Relaxed crystal structures

BaAu3GaS4 (P4/nmm), relaxed in r2SCAN:
{"group": "P4/nmm", "origin": 2, "cell": {"a": 7.577, "c": 8.176}, "sites": [["Ba", "2a", 0.75, 0.25, 0], ["Au", "2c", 0.25, 0.25, 0.2059], ["Au", "4e", 0, 0, 0.5], ["Ga", "2c", 0.25, 0.25, 0.5672], ["S", "8j", 0.0261, 0.0261, 0.2177]]}

BaAu3GaS4 (C2/m), relaxed in r2SCAN:
{"group": "C2/m", "cell": {"a": 12.875, "b": 10.806, "c": 7.839, "beta": 124.78}, "sites": [["Ba", "4g", 0, 0.2683, 0], ["Ga", "4i", 0.7852, 0, -0.049], ["S", "4i", 1.0004, 0, 0.1898], ["S", "4i", 0.6825, 0, 0.1066], ["S", "8j", 0.2871, 0.18, 0.2541], ["Au", "4i", 0.1341, 0, 0.5489], ["Au", "4h", 0.5, 0.1645, 0.5], ["Au", "4f", 0.25, 0.25, 0.5]]}

BaAu3GaS4 (C2/c), relaxed in r2SCAN:
{"group": "C2/c", "cell": {"a": 8.044, "b": 12.364, "c": 9.63, "beta": 93.41}, "sites": [["Ba", "4a", 0, 0, 0], ["Ga", "4e", 0, 0.3727, 0.25], ["S", "8f", -0.0239, 0.2609, 0.0553], ["S", "8f", 0.2353, 0.4747, 0.2435], ["Au", "4c", 0.25, 0.25, 0], ["Au", "8f", 0.8784, 0.3879, 0.8936]]}

BaAu3GaS4 (P-1), relaxed in r2SCAN:
{"group": "P-1", "cell": {"a": 7.784, "b": 7.26, "c": 8.832, "alpha": 107.79, "beta": 93.86, "gamma": 79.92}, "sites": [["Ba", "2i", 0.7525, 0.482, 0.8506], ["Ga", "2i", 0.8104, 0.1183, 0.2472], ["S", "2i", 0.6351, 0.2511, 0.0772], ["S", "2i", 0.6832, 0.2164, 0.4972], ["S", "2i", 0.0659, 0.2565, 0.3107], ["S", "2i", 0.8573, 0.7831, 0.1759], ["Au", "2i", 0.2416, 0.0023, 0.1353], ["Au", "2i", 0.1251, 0.2455, 0.5692], ["Au", "1f", 0.5, 0, 0.5], ["Au", "1h", 0.5, 0.5, 0.5]]}

BaAu3GaS4 (Pnna), relaxed in r2SCAN:
{"group": "Pnna", "cell": {"a": 12.286, "b": 9.461, "c": 8.143}, "sites": [["Ba", "4c", 0.25, 0, 0.7598], ["Ga", "4d", 0.1268, 0.25, 0.25], ["S", "8e", 0.0139, 0.0538, 0.2259], ["S", "8e", 0.2308, 0.2402, 0.482], ["Au", "4b", 0, 0, 0.5], ["Au", "8e", 0.1352, 0.8854, 0.128]]}

BaAu3GaS4 (C2/m), relaxed in r2SCAN:
{"group": "C2/m", "cell": {"a": 12.642, "b": 12.338, "c": 9.281, "beta": 138.77}, "sites": [["Ba", "4i", 0.5278, 0, 0.2718], ["Ga", "4g", 0, 0.1241, 0], ["S", "4i", 0.2063, 0, 0.1925], ["S", "8j", 0.9826, 0.2389, 0.7858], ["S", "4i", 0.7509, 0, 0.2286], ["Au", "8j", 0.8773, 0.1277, 0.5007], ["Au", "4e", 0.25, 0.25, 0]]}

BaAu3GaS4 (C2221), relaxed in r2SCAN:
{"group": "C222_1", "cell": {"a": 11.746, "b": 12.576, "c": 6.181}, "sites": [["Ba", "4b", 0, 0.65, 0.25], ["Ga", "4a", 0.8998, 0, 0], ["S", "4b", 0, 0.9029, 0.25], ["S", "4b", 0, 0.395, 0.25], ["S", "8c", 0.7666, 0.103, 0.1859], ["Au", "8c", 0.8695, 0.2564, 0.2353], ["Au", "4a", 0.2351, 0, 0]]}

BaAu3GaS4 (I41/acd), relaxed in r2SCAN:
{"group": "I4_1/acd", "origin": 2, "cell": {"a": 17.501, "c": 12.387}, "sites": [["Ba", "16e", 0.6178, 0, 0.25], ["Ga", "16f", 0.134, 0.384, 0.125], ["S", "32g", 0.2344, 0.3833, 0.2452], ["S", "32g", 0.0203, 0.3789, 0.2255], ["Au", "16d", 0, 0.25, 0.251], ["Au", "32g", 0.0696, 0.439, 0.3751]]}

BaAu3GaS4 (Pnna), relaxed in r2SCAN:
{"group": "Pnna", "cell": {"a": 9.682, "b": 8.095, "c": 12.275}, "sites": [["Ba", "4a", 0, 0, 0], ["Ga", "4c", 0.25, 0, 0.381], ["S", "8e", 0.0611, 0.9684, 0.2637], ["S", "8e", 0.2506, 0.2331, 0.4873], ["Au", "4d", 0.039, 0.25, 0.25], ["Au", "8e", 0.8923, 0.8742, 0.3806]]}

KAu3GeS4 (P212121), relaxed in r2SCAN:
{"group": "P2_12_12_1", "cell": {"a": 6.924, "b": 15.341, "c": 8.788}, "sites": [["K", "4a", 0.1903, 0.2799, 0.2425], ["Ge", "4a", 0.57, 0.091, 0.2567], ["S", "4a", -0.1001, 0.1039, 0.2671], ["S", "4a", 0.5057, 0.9467, 0.2583], ["S", "4a", 0.4485, 0.1446, 0.0438], ["S", "4a", 0.4687, 0.1664, 0.4554], ["Au", "4a", 0.9778, 0.0748, 0.0179], ["Au", "4a", 0.5095, 0.0217, 0.8956], ["Au", "4a", 0.2396, 0.9135, 0.1069]]}

KAu3GeS4 (C2/c), relaxed in r2SCAN:
{"group": "C2/c", "cell": {"a": 8.077, "b": 12.436, "c": 9.567, "beta": 92.7}, "sites": [["K", "4a", 0, 0, 0], ["Ge", "4e", 0, 0.377, 0.25], ["S", "8f", -0.0223, 0.2654, 0.0602], ["S", "8f", 0.2279, 0.4749, 0.2453], ["Au", "4c", 0.25, 0.25, 0], ["Au", "8f", 0.8827, 0.3925, 0.8992]]}

BaAu3GaS4 (P212121), relaxed in r2SCAN:
{"group": "P2_12_12_1", "cell": {"a": 7.025, "b": 14.977, "c": 8.816}, "sites": [["Ba", "4a", 0.1933, 0.2774, 0.2453], ["Ga", "4a", 0.5851, 0.0911, 0.2479], ["S", "4a", -0.0847, 0.1034, 0.257], ["S", "4a", 0.5094, 0.9418, 0.2452], ["S", "4a", 0.4531, 0.1517, 0.0364], ["S", "4a", 0.4817, 0.1686, 0.4546], ["Au", "4a", 0.9852, 0.0784, 0.005], ["Au", "4a", 0.492, 0.0238, 0.888], ["Au", "4a", 0.2425, 0.9058, 0.1007]]}

BaAu3GaS4 (Pna21), relaxed in r2SCAN:
{"group": "Pna2_1", "cell": {"a": 15.008, "b": 7.01, "c": 8.815}, "sites": [["Ba", "4a", 0.2759, 0.9451, 0.2453], ["Ga", "4a", 0.09, 0.3384, 0.2348], ["S", "4a", 0.1013, 0.669, 0.2446], ["S", "4a", 0.9411, 0.2605, 0.2315], ["S", "4a", 0.1532, 0.2049, 0.0263], ["S", "4a", 0.166, 0.2384, 0.4444], ["Au", "4a", 0.078, 0.7376, -0.0081], ["Au", "4a", 0.0258, 0.2404, 0.8762], ["Au", "4a", 0.9064, 0.9913, 0.0883]]}

BaAu3GaS4 (Pc), relaxed in r2SCAN:
{"group": "Pn", "cell": {"a": 8.783, "b": 7.376, "c": 7.119, "beta": 82.72}, "sites": [["Ba", "2a", 0.75, 0.5978, 0.25], ["Ga", "2a", 0.3008, 0.7818, 0.1282], ["S", "2a", 0.0756, 0.6888, 0.0337], ["S", "2a", 0.4912, 0.6059, -0.0204], ["S", "2a", 0.3193, 0.0799, 0.0354], ["S", "2a", 0.3293, 0.7657, 0.4493], ["Au", "2a", 0.5759, 0.1468, 0.0323], ["Au", "2a", 0.9585, 0.9633, 0.9832], ["Au", "2a", 0.1527, 0.2209, 0.2698]]}

BaAu3GaS4 (P21/c), relaxed in r2SCAN:
{"group": "P2_1/c", "cell": {"a": 16.568, "b": 8.794, "c": 14.026, "beta": 64.89}, "sites": [["Ba", "4e", 0.2793, 0.2485, 0.0817], ["Ba", "4e", 0.2202, 0.7566, 0.3616], ["Ga", "4e", 0.0917, 0.2475, 0.3699], ["Ga", "4e", 0.4083, 0.7565, 0.4626], ["S", "4e", 0.1053, 0.264, 0.0284], ["S", "4e", 0.9428, 0.2525, 0.4066], ["S", "4e", 0.151, 0.0356, 0.2731], ["S", "4e", 0.17, 0.4545, 0.2794], ["S", "4e", 0.3949, 0.7391, 0.1348], ["S", "4e", 0.5574, 0.7516, 0.35], ["S", "4e", 0.3479, 0.9686, 0.4269], ["S", "4e", 0.3308, 0.5508, 0.4481], ["Au", "4e", 0.0787, 0.0123, 0.0785], ["Au", "4e", 0.0221, 0.8913, 0.3592], ["Au", "4e", 0.9055, 0.1041, 0.2929], ["Au", "4e", 0.4217, 0.9914, 0.1565], ["Au", "4e", 0.4772, 0.113, 0.3809], ["Au", "4e", 0.5938, 0.8998, 0.1991]]}

BaAu3GaS4 (Pbca), relaxed in r2SCAN:
{"group": "Pbca", "cell": {"a": 10.197, "b": 12.159, "c": 15.104}, "sites": [["Ba", "8c", 0.2294, 0.1088, 0.1522], ["Au", "8c", 0.0031, 0.621, 0.6294], ["Au", "8c", 0.0287, 0.1522, 0.4556], ["Au", "8c", 0.1205, 0.6125, 0.4269], ["Ga", "8c", 0.1352, 0.5931, 0.8397], ["S", "8c", 0.0063, 0.7253, 0.9054], ["S", "8c", 0.0362, 0.0712, 0.3179], ["S", "8c", 0.1928, 0.068, 0.9391], ["S", "8c", 0.2009, 0.6461, 0.7033]]}

KAu3GeS4 (Pbca), relaxed in r2SCAN:
{"group": "Pbca", "cell": {"a": 10.18, "b": 11.918, "c": 15.305}, "sites": [["K", "8c", 0.2284, 0.0963, 0.1498], ["Au", "8c", 0.0014, 0.6296, 0.6387], ["Au", "8c", 0.0243, 0.1441, 0.4563], ["Au", "8c", 0.1184, 0.6105, 0.4239], ["Ge", "8c", 0.1386, 0.5959, 0.8404], ["S", "8c", 0.0059, 0.7226, 0.9076], ["S", "8c", 0.0401, 0.0658, 0.3198], ["S", "8c", 0.1885, 0.0743, 0.9349], ["S", "8c", 0.1977, 0.6605, 0.7117]]}
